Relaxed structures from a DFT study of an O vacancy in amorphous Ga-Zn oxide (Ga:Zn = 1:5)

They can include metastable forms and reference structures, such as a clean host or a free molecule. Learned potentials proposed many of the starting structures, and made any amorphous part.

A periodic cell (Ga12O77Zn60), relaxed in r2SCAN:
149
Lattice="12.4633 0 0 0 12.4633 0 0 0 12.4633" pbc="T T T"
O 7.278 3.284 0.136
O 2.169 4.398 0.124
O 7.304 7.072 0.494
O 6.396 0.027 0.62
O 0.284 9.216 0.797
Zn 0.463 4.987 0.93
O 5.204 9.581 0.894
O 2.97 11.794 0.855
O 3.267 6.942 0.991
Zn 11.973 7.417 1.048
Zn 10.816 9.893 1.037
O 4.62 2.581 1.148
Zn 7.283 9.061 1.093
Zn 2.73 2.836 1.207
O 11.882 3.419 1.184
O 10.078 7.948 1.206
Zn 7.403 1.585 1.278
Zn 9.956 3.799 1.444
Zn 4.866 11.566 1.43
Zn 10.293 0.42 1.577
Ga 4.276 8.275 1.808
Zn 1.71 0.236 2.04
O 12.206 0.633 1.981
O 9.255 1.993 2.016
Zn 6.642 6.097 1.987
Zn 1.523 9.614 2.126
O 0.436 6.357 2.414
O 10.459 11.077 2.534
Zn 2.367 6.392 2.68
O 1.96 2.046 2.802
Zn 0.022 2.441 2.775
Zn 5.373 3.044 2.895
O 10.051 5.131 2.856
O 5.558 7.573 2.906
O 7.875 9.389 2.904
Zn 9.63 7.023 2.956
O 2.861 8.558 2.971
O 6.889 1.714 3.167
O 6.099 4.782 3.182
O 1.321 11.12 3.262
O 4.697 11.444 3.384
Zn 12.021 11.889 3.554
Zn 9.57 9.807 3.744
O 2.968 5.068 3.913
Ga 6.948 8.206 3.95
Zn 5.578 0.613 3.991
Zn 8.669 2.014 3.961
O 7.97 6.7 3.974
O 11.267 2.729 4.188
Zn 12.245 6.879 4.245
O 10.742 8.143 4.221
Zn 2.918 11.239 4.316
Ga 10.507 4.379 4.47
Zn 2.688 2.071 4.61
O 4.597 2.273 4.559
Zn 4.732 5.407 4.571
Zn 7.452 4.963 4.704
Zn 3.147 8.074 4.902
O 8.867 3.724 5.14
Zn 5.416 10.536 5.094
O 1.476 7.095 5.181
O 11.942 0.145 5.387
Zn 1.712 4.995 5.415
O 2.538 0.254 5.546
O 11.608 5.413 5.527
O 3.608 9.855 5.537
O 6.681 9.09 5.582
O 8.891 0.941 5.675
O 4.613 7.048 5.673
O 9.632 10.253 5.679
Zn 12.104 2.192 5.843
O 1.444 3.056 5.781
Zn 10.175 12.047 5.775
O 5.798 12.314 5.79
O 5.955 4.459 5.906
Zn 10.614 8.489 6.16
Zn 5.559 2.626 6.312
Zn 0.938 12.179 6.583
Zn 4.097 0.281 6.727
Zn 7.398 0.24 6.816
Zn 9.084 2.64 6.839
Ga 5.785 7.901 6.776
Zn 8.249 9.672 6.998
Zn 1.18 7.266 7.072
O 11.004 3.01 7.334
Zn 3.077 9.901 7.404
O 4.112 2.075 7.53
O 7.235 2.116 7.506
Zn 2.166 2.523 7.513
Zn 11.811 4.882 7.478
O 1.387 5.32 7.471
O 12.013 8.263 7.506
Zn 5.666 5.238 7.576
O 6.906 6.694 7.562
O 9.254 8.163 7.643
O 1.283 10.781 7.888
O 7.297 11.065 7.887
O 0.919 1.13 8.048
O 4.09 11.426 8.111
O 2.405 8.261 8.242
O 5.209 8.908 8.209
O 4.251 5.731 8.623
Ga 5.667 10.681 8.656
Zn 11.822 2.015 8.891
Ga 2.567 5.144 8.892
Zn 10.703 7.559 8.851
Zn 0.704 9.191 8.873
Zn 8.102 6.942 8.994
Zn 1.936 12.129 9.102
O 11.535 5.832 9.195
Zn 3.968 7.601 9.198
O 10.703 0.488 9.391
Zn 7.063 2.026 9.43
O 2.476 3.369 9.361
Zn 4.031 2.033 9.499
O 8.857 2.849 10.044
O 3.174 0.511 10.265
O 7.479 5.489 10.26
O 7.813 0.389 10.438
O 2.238 6.161 10.434
O 9.342 7.654 10.407
O 5.554 2.579 10.452
Zn 0.513 7.107 10.48
O 5.671 10.836 10.502
Ga 9.463 1.177 10.56
O 12.085 3.064 10.593
Zn 11.543 11.951 10.812
Zn 11.226 4.813 10.855
Zn 1.542 3.247 11.029
O 4.692 7.585 10.989
Zn 9.28 9.42 11.045
O 0.962 11.474 10.98
Ga 8.236 4.115 11.224
Zn 0.343 9.549 11.304
Zn 6.183 6.391 11.351
Zn 5.152 9.31 11.441
O 10.892 10.262 11.556
Ga 6.972 11.685 11.55
Ga 2.31 0.077 11.783
O 4.934 5.037 12.004
Ga 3.29 5.856 11.974
O 12.179 6.196 11.997
O 10.492 0.785 12.084
Ga 5.47 3.282 12.143
O 7.883 10.142 12.067
O 9.667 4.855 12.157
O 1.561 1.699 12.336
Zn 9.202 6.803 12.258
Zn 12.036 1.974 12.355

A periodic cell (Ga12O77Zn60), relaxed in HSE06:
149
Lattice="12.4633 0 0 0 12.4633 0 0 0 12.4633" pbc="T T T"
O 7.271 3.284 0.126
O 2.161 4.387 0.124
O 7.304 7.063 0.505
O 6.395 0.021 0.618
O 0.286 9.205 0.809
O 2.966 11.808 0.838
Zn 0.457 4.979 0.93
O 5.185 9.577 0.89
O 3.287 6.916 0.989
Zn 11.978 7.406 1.041
O 4.624 2.596 1.141
Zn 7.271 9.057 1.102
Zn 10.819 9.871 1.051
Zn 2.733 2.819 1.194
O 11.874 3.414 1.185
O 10.085 7.936 1.209
Zn 7.395 1.585 1.278
Zn 4.858 11.56 1.427
Zn 9.954 3.798 1.45
Zn 10.303 0.42 1.577
Ga 4.278 8.258 1.798
Zn 1.705 0.236 2.03
O 12.207 0.628 1.989
O 9.252 1.982 2.019
Zn 6.667 6.113 2.035
Zn 1.524 9.604 2.139
O 0.438 6.349 2.414
O 10.467 11.073 2.539
Zn 2.366 6.388 2.683
O 1.962 2.043 2.794
Zn 0.022 2.434 2.769
Zn 5.378 3.049 2.893
O 10.044 5.128 2.863
O 5.573 7.601 2.895
O 7.886 9.386 2.908
Zn 9.634 7.022 2.966
O 2.863 8.533 2.957
O 6.884 1.715 3.162
O 6.092 4.784 3.202
O 1.334 11.119 3.256
O 4.7 11.452 3.381
Zn 12.033 11.879 3.553
Zn 9.575 9.816 3.752
O 2.967 5.079 3.932
Zn 5.574 0.618 3.998
Zn 8.658 2.009 3.96
O 7.953 6.696 3.953
Ga 6.952 8.215 3.953
O 11.284 2.742 4.191
Zn 12.249 6.877 4.248
O 10.741 8.14 4.228
Zn 2.926 11.244 4.316
Ga 10.507 4.377 4.469
Zn 2.688 2.076 4.602
O 4.598 2.277 4.557
Zn 4.73 5.399 4.594
Zn 7.445 4.959 4.718
Zn 3.152 8.077 4.899
O 8.868 3.724 5.133
Zn 5.413 10.541 5.097
O 1.475 7.107 5.187
O 11.941 0.144 5.383
Zn 1.711 5.001 5.426
O 2.545 0.258 5.541
O 11.599 5.414 5.525
O 3.606 9.858 5.534
O 6.683 9.093 5.579
O 8.891 0.937 5.677
O 4.634 7.065 5.651
O 9.641 10.262 5.685
Zn 12.109 2.205 5.845
O 1.452 3.058 5.785
Zn 10.182 12.055 5.796
O 5.802 12.316 5.787
O 5.955 4.46 5.934
Zn 10.614 8.498 6.167
Zn 5.549 2.629 6.314
Zn 0.945 12.19 6.57
Zn 4.1 0.275 6.728
Zn 7.394 0.243 6.818
Zn 9.075 2.641 6.828
Ga 5.789 7.904 6.77
Zn 8.257 9.679 6.998
Zn 1.186 7.271 7.078
O 10.998 3.015 7.333
Zn 3.083 9.91 7.407
O 4.109 2.067 7.529
O 7.236 2.113 7.514
Zn 2.169 2.518 7.514
Zn 11.802 4.89 7.477
O 1.382 5.324 7.48
O 12.015 8.265 7.505
Zn 5.709 5.244 7.612
O 6.919 6.71 7.558
O 9.257 8.17 7.65
O 1.289 10.793 7.871
O 7.305 11.066 7.891
O 0.903 1.139 8.039
O 4.112 11.421 8.103
O 2.409 8.271 8.244
O 5.22 8.909 8.199
O 4.238 5.744 8.579
Ga 5.677 10.675 8.652
Zn 11.802 2.013 8.885
Ga 2.575 5.144 8.886
Zn 10.706 7.575 8.857
Zn 0.708 9.207 8.851
Zn 8.108 6.945 9
Zn 1.887 12.144 9.107
O 11.522 5.839 9.194
Zn 3.977 7.601 9.193
O 10.694 0.484 9.398
Zn 7.072 2.013 9.44
O 2.484 3.374 9.357
Zn 4.029 2.02 9.496
O 8.854 2.844 10.06
O 3.156 0.504 10.251
O 7.473 5.489 10.263
O 5.552 2.559 10.45
O 2.249 6.147 10.432
O 9.336 7.666 10.413
O 7.825 0.381 10.453
Zn 0.519 7.075 10.472
O 5.675 10.842 10.493
Ga 9.465 1.177 10.568
O 12.085 3.068 10.586
Zn 11.524 11.941 10.822
Zn 11.217 4.814 10.851
Zn 1.539 3.245 11.018
O 4.714 7.601 10.973
Zn 9.268 9.431 11.048
O 0.951 11.48 10.972
Ga 8.23 4.118 11.224
Zn 0.333 9.555 11.321
Zn 6.177 6.388 11.373
Zn 5.151 9.323 11.44
O 10.88 10.262 11.573
Ga 6.966 11.682 11.55
Ga 2.305 0.076 11.77
O 4.918 5.019 11.961
Ga 3.281 5.831 11.977
O 12.182 6.183 11.997
O 10.499 0.79 12.083
Ga 5.47 3.278 12.131
O 7.857 10.129 12.062
O 9.658 4.853 12.153
O 1.559 1.694 12.323
Zn 12.036 1.988 12.346
Zn 9.195 6.803 12.258
